Relaxed surfaces of SbON7S2C2Mg19 (P63/mmc)

Miller indices refer to the conventional cell with roughly a = 6.5 Å, c = 24.9 Å. A slab's termination, or an adsorbate's site, needn't be the most stable one. Unless it was free, the lattice is the bulk crystal's, which may come from another functional.

A (0001) slab (8 C, 76 Mg, 28 N, 4 O, 8 S and 4 Sb atoms), relaxed in r2SCAN with the first 82 atoms held:
128
Lattice="6.5192 0 0 0 11.2916 0 0 0 39.242" pbc="T T F"
O 0 0 11.801
O 3.26 5.646 11.801
S 0 3.764 12.375
S 3.26 9.41 12.375
Mg 0 1.579 13.375
Mg 1.892 4.856 13.375
Mg 4.627 4.856 13.375
Mg 3.26 7.225 13.375
Mg 1.368 10.502 13.375
Mg 5.152 10.502 13.375
Mg 3.26 1.882 13.605
Mg 0 7.528 13.605
N 1.619 0.935 14.508
N 4.901 0.935 14.508
N 3.26 3.777 14.508
N 1.641 6.58 14.508
N 4.878 6.58 14.508
N 0 9.423 14.508
Mg 3.26 0.071 15.614
Mg 1.692 2.787 15.614
Mg 4.828 2.787 15.614
Mg 0 5.717 15.614
Mg 1.568 8.433 15.614
Mg 4.951 8.433 15.614
Mg 0 0 15.775
Mg 3.26 5.646 15.775
C 0 3.764 16.442
C 3.26 9.41 16.442
N 0 0 18.032
Sb 3.26 1.882 18.032
Mg 0 2.108 18.032
Mg 1.434 4.592 18.032
Mg 5.085 4.592 18.032
N 3.26 5.646 18.032
Sb 0 7.528 18.032
Mg 3.26 7.753 18.032
Mg 1.825 10.238 18.032
Mg 4.694 10.238 18.032
C 0 3.764 19.621
C 3.26 9.41 19.621
Mg 0 0 20.288
Mg 3.26 5.646 20.288
Mg 3.26 0.071 20.449
Mg 1.692 2.787 20.449
Mg 4.828 2.787 20.449
Mg 0 5.717 20.449
Mg 1.568 8.433 20.449
Mg 4.951 8.433 20.449
N 1.619 0.935 21.555
N 4.901 0.935 21.555
N 3.26 3.777 21.555
N 1.641 6.58 21.555
N 4.878 6.58 21.555
N 0 9.423 21.555
Mg 3.26 1.882 22.458
Mg 0 7.528 22.458
Mg 0 1.579 22.688
Mg 1.892 4.856 22.688
Mg 4.627 4.856 22.688
Mg 3.26 7.225 22.688
Mg 1.368 10.502 22.688
Mg 5.152 10.502 22.688
S 0 3.764 23.688
S 3.26 9.41 23.688
O 0 0 24.262
O 3.26 5.646 24.262
S 3.26 1.882 24.836
S 0 7.528 24.836
Mg 1.368 0.79 25.836
Mg 5.152 0.79 25.836
Mg 3.26 4.067 25.836
Mg 1.892 6.435 25.836
Mg 4.627 6.435 25.836
Mg 0 9.713 25.836
Mg 0 3.764 26.066
Mg 3.26 9.41 26.066
N 0 1.869 26.969
N 1.641 4.711 26.969
N 4.878 4.711 26.969
N 3.26 7.515 26.969
N 1.619 10.357 26.969
N 4.901 10.357 26.969
Mg 1.722 8.502 7.652
Mg 4.797 8.502 7.652
Mg 0 5.417 7.76
Mg 3.26 0.014 7.927
Mg 3.26 5.497 7.944
Mg 0 0.095 7.96
Mg 1.609 2.7 8.05
Mg 4.91 2.7 8.05
C 0 7.461 8.202
N 3.26 7.494 8.762
N 1.649 10.352 8.925
N 4.871 10.352 8.925
N 1.65 4.613 8.958
N 4.869 4.613 8.958
N 0 1.807 9.186
Mg 0 9.24 9.648
Mg 1.572 6.623 9.715
Mg 4.947 6.623 9.715
Mg 3.26 9.325 9.863
Mg 0 3.738 9.988
Mg 1.336 0.61 10.361
Mg 5.183 0.61 10.361
Mg 3.26 4.255 10.378
S 3.26 1.89 11.138
S 0 7.518 11.318
Mg 0 0.06 28.154
Mg 1.439 2.99 28.188
Mg 5.08 2.99 28.188
Mg 0 5.597 28.198
Mg 3.26 5.633 28.166
Mg 1.713 8.511 28.163
Mg 4.806 8.511 28.163
Mg 3.26 10.935 28.165
C 3.26 1.679 28.457
C 0 7.605 29.21
C 3.26 2.487 29.459
N 0 0.192 30.161
N 3.26 5.789 30.167
Mg 1.579 6.73 30.515
Mg 4.94 6.73 30.515
Mg 0 9.509 30.471
Sb 0 3.873 30.686
Sb 3.26 9.517 30.687
Mg 1.669 1.049 30.909
Mg 4.85 1.049 30.909
Mg 3.26 3.963 30.945

A (0001) slab (8 C, 76 Mg, 28 N, 4 O, 8 S and 4 Sb atoms), relaxed in r2SCAN with the first 82 atoms held:
128
Lattice="6.5192 0 0 0 11.2916 0 0 0 39.242" pbc="T T F"
O 0 0 11.801
O 3.26 5.646 11.801
S 0 3.764 12.375
S 3.26 9.41 12.375
Mg 0 1.579 13.375
Mg 1.892 4.856 13.375
Mg 4.627 4.856 13.375
Mg 3.26 7.225 13.375
Mg 1.368 10.502 13.375
Mg 5.152 10.502 13.375
Mg 3.26 1.882 13.605
Mg 0 7.528 13.605
N 1.619 0.935 14.508
N 4.901 0.935 14.508
N 3.26 3.777 14.508
N 1.641 6.58 14.508
N 4.878 6.58 14.508
N 0 9.423 14.508
Mg 3.26 0.071 15.614
Mg 1.692 2.787 15.614
Mg 4.828 2.787 15.614
Mg 0 5.717 15.614
Mg 1.568 8.433 15.614
Mg 4.951 8.433 15.614
Mg 0 0 15.775
Mg 3.26 5.646 15.775
C 0 3.764 16.442
C 3.26 9.41 16.442
N 0 0 18.032
Sb 3.26 1.882 18.032
Mg 0 2.108 18.032
Mg 1.434 4.592 18.032
Mg 5.085 4.592 18.032
N 3.26 5.646 18.032
Sb 0 7.528 18.032
Mg 3.26 7.753 18.032
Mg 1.825 10.238 18.032
Mg 4.694 10.238 18.032
C 0 3.764 19.621
C 3.26 9.41 19.621
Mg 0 0 20.288
Mg 3.26 5.646 20.288
Mg 3.26 0.071 20.449
Mg 1.692 2.787 20.449
Mg 4.828 2.787 20.449
Mg 0 5.717 20.449
Mg 1.568 8.433 20.449
Mg 4.951 8.433 20.449
N 1.619 0.935 21.555
N 4.901 0.935 21.555
N 3.26 3.777 21.555
N 1.641 6.58 21.555
N 4.878 6.58 21.555
N 0 9.423 21.555
Mg 3.26 1.882 22.458
Mg 0 7.528 22.458
Mg 0 1.579 22.688
Mg 1.892 4.856 22.688
Mg 4.627 4.856 22.688
Mg 3.26 7.225 22.688
Mg 1.368 10.502 22.688
Mg 5.152 10.502 22.688
S 0 3.764 23.688
S 3.26 9.41 23.688
O 0 0 24.262
O 3.26 5.646 24.262
S 3.26 1.882 24.836
S 0 7.528 24.836
Mg 1.368 0.79 25.836
Mg 5.152 0.79 25.836
Mg 3.26 4.067 25.836
Mg 1.892 6.435 25.836
Mg 4.627 6.435 25.836
Mg 0 9.713 25.836
Mg 0 3.764 26.066
Mg 3.26 9.41 26.066
N 0 1.869 26.969
N 1.641 4.711 26.969
N 4.878 4.711 26.969
N 3.26 7.515 26.969
N 1.619 10.357 26.969
N 4.901 10.357 26.969
Mg 1.736 8.481 7.622
Mg 4.783 8.481 7.622
Mg 0 5.412 7.761
Mg 3.26 5.485 7.937
Mg 3.26 11.226 7.884
Mg 0 0.054 7.974
Mg 1.644 2.687 8.086
Mg 4.876 2.687 8.086
C 0 7.452 8.193
N 3.26 7.474 8.772
N 1.646 10.336 8.933
N 4.873 10.336 8.933
N 1.649 4.6 8.963
N 4.871 4.6 8.963
N 0 1.793 9.153
Mg 0 9.209 9.631
Mg 1.573 6.616 9.71
Mg 4.946 6.616 9.71
Mg 3.26 9.304 9.861
Mg 0 3.731 9.985
Mg 1.342 0.585 10.358
Mg 5.177 0.585 10.358
Mg 3.26 4.259 10.384
S 3.26 1.887 11.134
S 0 7.505 11.317
Mg 0 0.059 28.155
Mg 1.438 2.99 28.187
Mg 5.081 2.99 28.187
Mg 0 5.599 28.198
Mg 3.26 5.631 28.165
Mg 1.713 8.512 28.163
Mg 4.806 8.512 28.163
Mg 3.26 10.936 28.164
C 3.26 1.68 28.452
C 0 7.608 29.209
C 3.26 2.487 29.455
N 0 0.192 30.163
N 3.26 5.783 30.166
Mg 1.582 6.729 30.513
Mg 4.937 6.729 30.513
Mg 0 9.509 30.472
Sb 0 3.871 30.683
Sb 3.26 9.513 30.684
Mg 1.669 1.054 30.909
Mg 4.85 1.054 30.909
Mg 3.26 3.958 30.946

A (0001) slab (8 C, 76 Mg, 28 N, 4 O, 8 S and 4 Sb atoms), relaxed in r2SCAN:
128
Lattice="6.5192 0 0 0 11.2916 0 0 0 39.242" pbc="T T F"
O 0 0.01 7.473
S 0 3.879 7.541
S 3.26 9.278 7.553
Mg 0 1.59 8.514
Mg 1.368 10.486 8.49
Mg 5.151 10.486 8.49
Mg 3.26 1.877 8.947
Mg 3.26 7.446 8.998
Mg 0 7.521 8.959
Mg 1.634 4.706 9.055
Mg 4.885 4.706 9.055
N 1.651 0.934 9.824
N 4.868 0.934 9.824
N 0 9.379 9.836
N 3.26 3.752 9.879
N 1.624 6.587 9.899
N 4.895 6.587 9.899
Mg 3.26 11.265 10.828
Mg 0 11.282 10.9
Mg 1.692 2.665 11.007
Mg 4.827 2.665 11.007
Mg 1.522 8.503 10.986
Mg 4.997 8.503 10.986
Mg 0 5.842 11.121
Mg 3.26 5.644 11.171
C 0 3.791 11.726
C 3.26 9.384 11.809
N 0 0.002 13.426
Sb 3.26 1.876 13.398
Mg 0 2.081 13.393
Mg 1.447 4.561 13.386
Mg 5.072 4.561 13.386
N 3.26 5.643 13.383
Sb 0 7.55 13.42
Mg 3.26 7.767 13.386
Mg 1.828 10.277 13.375
Mg 4.692 10.277 13.375
C 0 3.756 14.956
C 3.26 9.421 14.977
Mg 3.26 5.65 15.644
Mg 0 11.287 15.651
Mg 3.26 0.073 15.818
Mg 1.69 2.786 15.814
Mg 4.83 2.786 15.814
Mg 0 5.714 15.797
Mg 1.571 8.444 15.806
Mg 4.948 8.444 15.806
N 1.619 0.937 16.924
N 4.9 0.937 16.924
N 3.26 3.779 16.917
N 1.641 6.581 16.907
N 4.878 6.581 16.907
N 0 9.423 16.917
Mg 3.26 1.886 17.825
Mg 0 7.527 17.808
Mg 1.895 4.864 18.048
Mg 4.624 4.864 18.048
Mg 3.26 7.233 18.038
Mg 1.369 10.5 18.05
Mg 5.15 10.5 18.05
Mg 0 1.573 18.056
S 0 3.766 19.036
S 3.26 9.41 19.055
O 3.26 5.647 19.616
O 0 11.29 19.626
S 3.26 1.879 20.206
S 0 7.527 20.187
Mg 1.364 0.782 21.194
Mg 5.155 0.782 21.194
Mg 3.26 4.073 21.186
Mg 1.891 6.437 21.192
Mg 4.628 6.437 21.192
Mg 0 9.705 21.204
Mg 0 3.76 21.417
Mg 3.26 9.411 21.434
N 0 1.866 22.325
N 1.64 4.709 22.318
N 4.879 4.709 22.318
N 3.26 7.514 22.325
N 1.618 10.356 22.335
N 4.901 10.356 22.335
Mg 1.57 2.86 23.428
Mg 4.949 2.86 23.428
Mg 0 5.573 23.424
Mg 1.689 8.493 23.436
Mg 4.831 8.493 23.436
Mg 3.26 11.224 23.445
Mg 3.26 5.65 23.591
Mg 0 11.288 23.598
C 3.26 1.889 24.286
C 0 7.516 24.265
Mg 3.26 3.565 25.849
Sb 0 3.77 25.843
N 3.26 5.644 25.816
Sb 3.26 9.388 25.822
N 0 0.003 25.859
Mg 1.813 1.085 25.856
Mg 4.706 1.085 25.856
Mg 1.432 6.66 25.867
Mg 5.087 6.66 25.867
Mg 0 9.171 25.856
C 0 7.554 27.433
C 3.26 1.854 27.516
Mg 0 0.001 28.071
Mg 3.26 11.096 28.121
Mg 1.567 2.981 28.235
Mg 4.952 2.981 28.235
Mg 3.26 5.656 28.342
Mg 1.738 8.435 28.256
Mg 4.781 8.435 28.256
Mg 0 5.672 28.414
N 1.635 10.351 29.343
N 4.884 10.351 29.343
N 0 1.894 29.363
N 1.608 4.712 29.418
N 4.911 4.712 29.418
N 3.26 7.558 29.406
Mg 1.625 0.94 30.187
Mg 4.894 0.94 30.187
Mg 0 9.491 30.244
Mg 0 3.769 30.295
Mg 3.26 9.416 30.283
Mg 3.26 4.056 30.728
Mg 1.891 6.451 30.752
Mg 4.628 6.451 30.752
S 3.26 1.767 31.701
S 0 7.659 31.689
O 3.26 5.636 31.769

A (0001) slab (4 C, 38 Mg, 14 N, 2 O, 4 S and 2 Sb atoms), relaxed in r2SCAN with the first 38 atoms held:
64
Lattice="6.5192 0 0 -3.2596 5.6458 0 0 0 37.6525" pbc="T T F"
O 0 0 11.801
S 0 3.764 12.375
Mg 0 1.579 13.375
Mg -1.892 4.856 13.375
Mg 1.892 4.856 13.375
Mg 3.26 1.882 13.605
N 1.619 0.935 14.508
N 4.901 0.935 14.508
N 3.26 3.777 14.508
Mg 3.26 0.071 15.614
Mg 1.692 2.787 15.614
Mg 4.828 2.787 15.614
Mg 0 0 15.775
C 0 3.764 16.442
N 0 0 18.032
Sb 3.26 1.882 18.032
Mg 0 2.108 18.032
Mg -1.434 4.592 18.032
Mg 1.434 4.592 18.032
C 0 3.764 19.621
Mg 0 0 20.288
Mg 3.26 0.071 20.449
Mg 1.692 2.787 20.449
Mg 4.828 2.787 20.449
N 1.619 0.935 21.555
N 4.901 0.935 21.555
N 3.26 3.777 21.555
Mg 3.26 1.882 22.458
Mg 0 1.579 22.688
Mg -1.892 4.856 22.688
Mg 1.892 4.856 22.688
S 0 3.764 23.688
O 0 0 24.262
S 3.26 1.882 24.836
Mg 1.368 0.79 25.836
Mg 5.152 0.79 25.836
Mg 3.26 4.067 25.836
Mg 0 3.764 26.066
C 3.26 1.882 7.335
Mg 0 0 7.979
Mg -1.611 2.833 7.971
Mg 1.611 2.833 7.971
Mg 0 5.625 7.971
N 0 1.875 9.068
N -1.635 4.708 9.068
N 1.635 4.708 9.068
Mg 0 3.764 9.977
Mg 1.403 0.81 10.216
Mg 5.116 0.81 10.216
Mg 3.26 4.026 10.216
S 3.26 1.882 11.273
N 0 1.877 26.963
N -1.634 4.707 26.963
N 1.634 4.707 26.963
Mg 0 0 28.096
Mg -1.529 2.881 28.201
Mg 1.529 2.881 28.201
Mg 0 5.53 28.201
C 3.26 1.882 29.192
N 0 0 30.066
Mg 1.663 0.96 30.497
Mg 4.856 0.96 30.497
Mg 3.26 3.726 30.497
Sb 0 3.764 30.74

A (10-10) slab (8 C, 76 Mg, 28 N, 4 O, 8 S and 4 Sb atoms), relaxed in r2SCAN with the first 52 atoms held:
128
Lattice="6.5192 0 0 0 24.922 0 0 0 27.4936" pbc="T T F"
Mg 1.892 14.035 11.713
Mg 4.627 14.035 11.713
Mg 1.892 23.348 11.713
Mg 4.627 23.348 11.713
N 1.641 2.707 11.858
N 4.878 2.707 11.858
N 1.641 9.754 11.858
N 4.878 9.754 11.858
Mg 1.434 18.691 11.978
Mg 5.085 18.691 11.978
Mg 3.26 1.574 12.503
Mg 3.26 10.887 12.503
Mg 0 1.804 12.806
Sb 0 6.23 12.806
Mg 0 10.657 12.806
S 0 13.035 12.806
N 3.26 15.168 12.793
C 0 17.102 12.806
C 0 20.281 12.806
N 3.26 22.215 12.793
S 0 24.348 12.806
Mg 3.26 6.23 13.031
Mg 1.568 3.813 13.711
Mg 4.951 3.813 13.711
Mg 1.568 8.648 13.711
Mg 4.951 8.648 13.711
Mg 1.692 16.274 13.782
Mg 4.828 16.274 13.782
Mg 1.692 21.109 13.782
Mg 4.828 21.109 13.782
Mg 0 18.691 14.462
S 3.26 0.574 14.688
N 0 2.707 14.701
C 3.26 4.641 14.688
C 3.26 7.82 14.688
N 0 9.754 14.701
S 3.26 11.887 14.688
Mg 3.26 14.265 14.688
Sb 3.26 18.691 14.688
Mg 3.26 23.118 14.688
Mg 0 14.035 14.991
Mg 0 23.348 14.991
Mg 1.825 6.23 15.516
Mg 4.694 6.23 15.516
N 1.619 15.168 15.635
N 4.901 15.168 15.635
N 1.619 22.215 15.635
N 4.901 22.215 15.635
Mg 1.368 1.574 15.78
Mg 5.152 1.574 15.78
Mg 1.368 10.887 15.78
Mg 5.152 10.887 15.78
Sb 3.26 6.23 7.016
Mg 0 6.23 7.565
Mg 1.793 3.83 8.201
Mg 4.727 3.83 8.201
Mg 1.793 8.631 8.201
Mg 4.727 8.631 8.201
S 0 0.598 8.79
S 0 11.863 8.79
C 0 4.625 9.042
C 0 7.836 9.042
N 3.26 2.763 9.13
N 3.26 9.698 9.13
Mg 0 14.223 9.163
Mg 0 23.16 9.163
Mg 3.26 14.135 9.373
Mg 3.26 23.248 9.373
Mg 1.452 6.23 9.95
Mg 5.067 6.23 9.95
N 1.621 15.136 10.006
N 4.898 15.136 10.006
N 1.621 22.247 10.006
N 4.898 22.247 10.006
Mg 1.871 1.525 10.066
Mg 4.648 1.525 10.066
Mg 1.871 10.936 10.066
Mg 4.648 10.936 10.066
Mg 3.26 16.546 10.733
Mg 3.26 20.837 10.733
O 3.26 12.47 10.861
Mg 0 16.168 10.874
Mg 0 21.215 10.874
O 3.26 24.913 10.861
Mg 0 3.78 11.001
Mg 3.26 3.926 10.956
N 3.26 6.23 10.972
Mg 3.26 8.535 10.956
Mg 0 8.681 11.001
N 3.26 18.691 11.027
N 0 6.23 16.467
Mg 3.26 16.241 16.493
Mg 0 16.387 16.538
N 0 18.691 16.521
Mg 0 20.996 16.538
Mg 3.26 21.142 16.493
O 0 0.009 16.633
Mg 3.26 3.707 16.62
Mg 3.26 8.754 16.62
O 0 12.452 16.633
Mg 0 4.085 16.761
Mg 0 8.376 16.761
Mg 1.388 13.986 17.427
Mg 5.131 13.986 17.427
Mg 1.388 23.397 17.427
Mg 5.131 23.397 17.427
N 1.639 2.675 17.488
N 4.88 2.675 17.488
N 1.639 9.786 17.488
N 4.88 9.786 17.488
Mg 1.807 18.691 17.543
Mg 4.712 18.691 17.543
Mg 0 1.674 18.121
Mg 0 10.787 18.121
Mg 3.26 1.762 18.33
Mg 3.26 10.699 18.33
N 0 15.224 18.363
N 0 22.159 18.363
C 3.26 17.086 18.452
C 3.26 20.297 18.452
S 3.26 13.059 18.704
S 3.26 24.324 18.704
Mg 1.467 16.291 19.293
Mg 5.052 16.291 19.293
Mg 1.467 21.092 19.293
Mg 5.052 21.092 19.293
Mg 3.26 18.691 19.929
Sb 0 18.691 20.478

A (10-11) slab (8 C, 76 Mg, 28 N, 4 O, 8 S and 4 Sb atoms), relaxed in r2SCAN with the first 68 atoms held:
128
Lattice="6.5192 0 0 3.2596 25.5535 0 0 0 28.5041" pbc="T T F"
Mg 6.519 7.172 11.435
Mg 4.951 19.956 11.4
Mg 8.087 19.956 11.4
Mg 3.26 17.448 11.529
Mg 6.519 0.097 11.688
Sb 6.519 17.398 11.749
N 4.878 13.752 11.894
N 8.16 13.752 11.894
O 3.26 10.906 12.207
N 1.641 8.059 12.521
N 4.878 8.059 12.521
Sb 6.519 4.413 12.666
Mg 6.519 21.715 12.726
Mg 3.26 4.363 12.886
Mg 1.568 1.855 13.015
Mg 4.951 1.855 13.015
Mg 6.519 14.64 12.98
Mg 3.26 14.781 13.085
Mg 3.26 21.872 13.073
Mg 1.892 12.267 13.325
Mg 4.627 12.267 13.325
S 6.519 24.034 13.252
Mg 3.26 9.021 13.4
N 4.878 20.625 13.451
N 8.16 20.625 13.451
Mg 6.519 8.73 13.644
N 3.26 16.982 13.584
N 6.519 0.558 13.736
Mg 6.519 19.356 14.049
Mg 1.568 6.571 14.083
Mg 4.951 6.571 14.083
Mg 3.26 19.183 14.083
C 3.26 2.447 14.151
S 6.519 11.049 14.17
Mg 4.627 24.768 14.538
Mg 8.411 24.768 14.538
N 3.26 13.133 14.628
Mg 5.085 16.749 14.612
Mg 7.954 16.749 14.612
C 3.26 5.548 14.853
O 3.26 23.059 14.961
C 6.519 15.016 15.068
Mg 1.825 3.815 15.309
Mg 4.694 3.815 15.309
N 6.519 7.431 15.293
Mg 4.627 21.349 15.383
Mg 8.411 21.349 15.383
Mg 6.519 1.381 15.839
S 3.26 9.515 15.752
Mg 4.828 13.992 15.838
Mg 8.211 13.992 15.838
C 6.519 18.117 15.771
Mg 3.26 1.208 15.873
N 3.26 20.006 16.185
N 6.519 3.582 16.337
Mg 3.26 11.834 16.277
Mg 6.519 11.542 16.521
N 4.878 25.492 16.47
N 8.16 25.492 16.47
Mg 1.368 8.297 16.596
Mg 5.152 8.297 16.596
S 6.519 22.084 16.669
Mg 6.519 5.783 16.836
Mg 3.26 24.245 16.849
Mg 3.26 5.924 16.941
Mg 4.828 18.709 16.906
Mg 8.211 18.709 16.906
Mg 6.519 16.2 17.035
Sb 3.26 5.704 7.029
Mg 6.519 5.581 7.54
Mg 3.26 22.891 7.452
S 3.26 25.286 7.532
Mg 1.797 3.108 7.63
Mg 4.722 3.108 7.63
Mg 6.519 23.018 7.58
N 4.897 21.87 8.069
N 8.141 21.87 8.069
N 3.26 1.857 8.303
C 6.519 3.681 8.628
Mg 1.787 7.797 8.715
Mg 4.732 7.797 8.715
Mg 3.26 20.523 8.674
Mg 6.519 20.639 8.736
Mg 1.862 0.454 8.942
Mg 4.658 0.454 8.942
C 6.519 6.809 9.338
O 6.519 24.333 9.42
Mg 1.461 5.049 9.861
Mg 5.058 5.049 9.861
N 3.26 8.622 9.858
S 6.519 10.83 10.036
Mg 5.153 22.686 9.954
Mg 7.886 22.686 9.954
C 3.26 19.268 10.344
Mg 6.519 2.425 10.359
Mg 3.26 2.575 10.353
N 6.519 21.322 10.713
N 3.26 4.818 10.878
Mg 6.519 13.098 10.886
N 1.639 1.185 10.953
N 4.881 1.185 10.953
Mg 3.26 12.973 11.025
Mg 1.871 9.633 11.054
Mg 4.648 9.633 11.054
S 3.26 23.36 11.21
Mg 6.519 25.475 11.297
Mg 3.26 7.081 11.37
Mg 6.519 24.436 17.027
N 1.637 12.449 17.408
N 4.883 12.449 17.408
Sb 3.26 16.276 17.409
O 6.519 9.692 17.687
N 1.654 6.856 18.006
N 4.865 6.856 18.006
Mg 3.26 13.322 18.423
Mg 6.519 13.371 18.502
Mg 5.153 10.834 18.8
Mg 7.885 10.834 18.8
Mg 6.519 7.461 18.96
Mg 3.26 7.593 19.013
N 6.519 15.331 18.973
Mg 4.738 15.467 19.776
Mg 8.301 15.467 19.776
S 3.26 9.872 19.997
N 6.519 11.896 20.084
C 3.26 13.969 20.512
Mg 1.645 12.656 21.011
Mg 4.874 12.656 21.011

A (10-12) slab (8 C, 76 Mg, 28 N, 4 O, 8 S and 4 Sb atoms), relaxed in r2SCAN:
128
Lattice="6.5192 0 0 0 27.3607 0 0 0 27.8171" pbc="T T F"
Mg 1.578 6.845 7.716
Mg 4.941 6.845 7.716
C 0 5.416 7.876
Mg 1.467 3.799 8.236
Mg 5.052 3.799 8.236
N 3.26 7.331 8.747
N 3.26 3.773 9.02
S 0 9.115 9.071
Mg 3.26 21.671 9.129
Mg 0 21.783 9.324
N 1.623 20.55 9.555
N 4.896 20.55 9.555
S 3.26 24.02 9.57
Mg 3.26 19.143 9.91
Mg 3.26 5.551 9.968
Mg 0 19.225 9.966
Mg 0 5.551 10.076
Mg 1.895 8.059 10.231
Mg 4.624 8.059 10.231
Sb 0 2.446 10.337
Mg 0 11.273 10.374
Mg 3.26 11.935 10.398
Mg 1.505 27.248 10.382
Mg 5.014 27.248 10.382
Mg 3.26 2.456 10.65
N 0 25.936 10.757
Mg 1.397 24.424 11.119
Mg 5.122 24.424 11.119
N 1.628 6.201 11.254
N 4.891 6.201 11.254
C 3.26 17.656 11.347
O 0 22.698 11.274
C 3.26 0.358 11.456
N 1.612 11.865 11.467
N 4.907 11.865 11.467
O 3.26 8.871 11.556
Mg 1.37 20.969 11.574
Mg 5.15 20.969 11.574
N 0 19.484 12.049
Mg 3.26 15.66 12.069
Sb 0 15.536 12.221
Mg 3.26 6.947 12.332
Mg 1.607 4.38 12.423
Mg 4.912 4.38 12.423
Mg 1.512 17.998 12.437
Mg 5.007 17.998 12.437
Mg 0 6.584 12.5
Mg 1.951 10.194 12.562
Mg 4.568 10.194 12.562
Mg 0 12.732 12.605
S 3.26 21.369 12.946
Mg 3.26 26.122 12.902
Mg 0 26.245 12.935
Mg 1.878 1.384 13.037
Mg 4.641 1.384 13.037
C 3.26 3.179 12.972
Mg 3.26 12.703 13.026
S 0 8.876 13.096
N 1.637 24.775 13.182
N 4.882 24.775 13.182
Mg 0 23.551 13.365
N 0 4.912 13.744
Mg 3.26 23.59 13.691
N 0 1.051 13.889
N 3.26 14.659 13.928
N 3.26 10.798 14.073
Mg 0 19.481 14.126
Mg 3.26 19.52 14.452
N 1.622 18.296 14.635
N 4.897 18.296 14.635
S 3.26 6.835 14.721
Mg 0 3.008 14.791
C 0 12.532 14.845
Mg 1.382 14.327 14.78
Mg 5.138 14.327 14.78
Mg 3.26 16.827 14.882
Mg 0 16.95 14.915
S 0 21.703 14.871
Mg 3.26 2.979 15.212
Mg 1.309 5.517 15.255
Mg 5.21 5.517 15.255
Mg 3.26 9.126 15.317
Mg 1.653 11.33 15.394
Mg 4.866 11.33 15.394
Mg 1.747 25.073 15.38
Mg 4.772 25.073 15.38
Mg 0 8.763 15.485
Sb 3.26 0.175 15.596
Mg 0 0.051 15.748
N 3.26 23.587 15.768
Mg 1.89 22.102 16.244
Mg 4.629 22.102 16.244
N 1.648 3.846 16.35
N 4.872 3.846 16.35
O 0 6.84 16.261
C 0 15.352 16.361
O 3.26 20.374 16.543
C 0 25.416 16.47
N 1.631 9.51 16.563
N 4.888 9.51 16.563
Mg 1.863 18.647 16.698
Mg 4.656 18.647 16.698
N 3.26 17.135 17.06
Mg 0 13.255 17.167
Mg 0 3.776 17.419
Mg 3.26 4.438 17.443
Mg 1.755 15.823 17.435
Mg 4.765 15.823 17.435
Sb 3.26 13.264 17.481
Mg 1.364 7.652 17.586
Mg 5.155 7.652 17.586
Mg 3.26 10.16 17.741
Mg 0 10.16 17.849
Mg 3.26 23.846 17.851
Mg 0 23.929 17.907
S 0 19.052 18.247
N 1.637 22.521 18.262
N 4.883 22.521 18.262
Mg 3.26 21.288 18.494
S 3.26 6.596 18.747
Mg 0 21.4 18.688
N 0 11.938 18.797
N 0 8.38 19.07
Mg 1.792 11.911 19.581
Mg 4.727 11.911 19.581
C 3.26 10.295 19.941
Mg 1.681 8.865 20.101
Mg 4.838 8.865 20.101
